Relaxed crystal structures

BSe (P63mc), relaxed in r2SCAN+rVV10:
{"group": "P6_3mc", "cell": {"a": 3.256, "c": 14.212}, "sites": [["B", "2b", "1/3", "2/3", 0.1908], ["B", "2b", "1/3", "2/3", 0.3091], ["Se", "2a", 0, 0, 0.1261], ["Se", "2b", "1/3", "2/3", 0.8738]]}

BSe (R3m), relaxed in optB88-vdW:
{"group": "R3m", "cell": {"a": 3.267, "c": 21.526}, "sites": [["B", "3a", 0, 0, 0], ["B", "3a", 0, 0, 0.0792], ["Se", "3a", 0, 0, 0.7902], ["Se", "3a", 0, 0, 0.6223]]}
